Relaxed crystal structures

W8MnAl (Cmmm), relaxed in r2SCAN:
{"group": "Cmmm", "cell": {"a": 22.104, "b": 4.416, "c": 3.179}, "sites": [["Mn", "2a", 0, 0, 0], ["Al", "2c", 0.5, 0, 0.5], ["W", "4g", 0.1993, 0, 0], ["W", "4g", 0.4015, 0, 0], ["W", "4h", 0.0972, 0, 0.5], ["W", "4h", 0.3009, 0, 0.5]]}

Fe5AlB4 (Pmmm), relaxed in r2SCAN:
{"group": "Pmmm", "cell": {"a": 2.902, "b": 10.828, "c": 2.868}, "sites": [["Al", "1a", 0, 0, 0], ["Fe", "2p", 0.5, 0.1486, 0.5], ["B", "2m", 0, 0.2068, 0], ["B", "2o", 0.5, 0.2972, 0], ["Fe", "2n", 0, 0.36, 0.5], ["Fe", "1f", 0.5, 0.5, 0]]}

Mn2Fe3AlB4 (Pmmm), relaxed in r2SCAN:
{"group": "Pmmm", "cell": {"a": 2.913, "b": 10.803, "c": 2.862}, "sites": [["Al", "1a", 0, 0, 0], ["Fe", "2p", 0.5, 0.1486, 0.5], ["B", "2m", 0, 0.2076, 0], ["B", "2o", 0.5, 0.2978, 0], ["Mn", "2n", 0, 0.3605, 0.5], ["Fe", "1f", 0.5, 0.5, 0]]}

Fe9Al2B9 (Cmcm), relaxed in r2SCAN:
{"group": "Cmcm", "cell": {"a": 2.886, "b": 81.929, "c": 2.918}, "sites": [["B", "4c", 0, 0.0062, 0.25], ["Fe", "4c", 0, 0.4864, 0.25], ["Fe", "4c", 0, 0.0329, 0.25], ["B", "4c", 0, 0.4594, 0.25], ["B", "4c", 0, 0.5525, 0.25], ["Fe", "4c", 0, 0.9398, 0.25], ["Al", "4c", 0, 0.5798, 0.25], ["Fe", "4c", 0, 0.9006, 0.25], ["B", "4c", 0, 0.6071, 0.25], ["B", "4c", 0, 0.381, 0.25], ["Fe", "4c", 0, 0.1268, 0.25], ["Fe", "4c", 0, 0.3541, 0.25], ["B", "4c", 0, 0.1535, 0.25], ["B", "4c", 0, 0.8342, 0.25], ["Fe", "4c", 0, 0.6731, 0.25], ["Fe", "4c", 0, 0.8074, 0.25], ["B", "4c", 0, 0.7, 0.25], ["B", "4c", 0, 0.2882, 0.25], ["Fe", "4c", 0, 0.2205, 0.25], ["Al", "4c", 0, 0.261, 0.25]]}
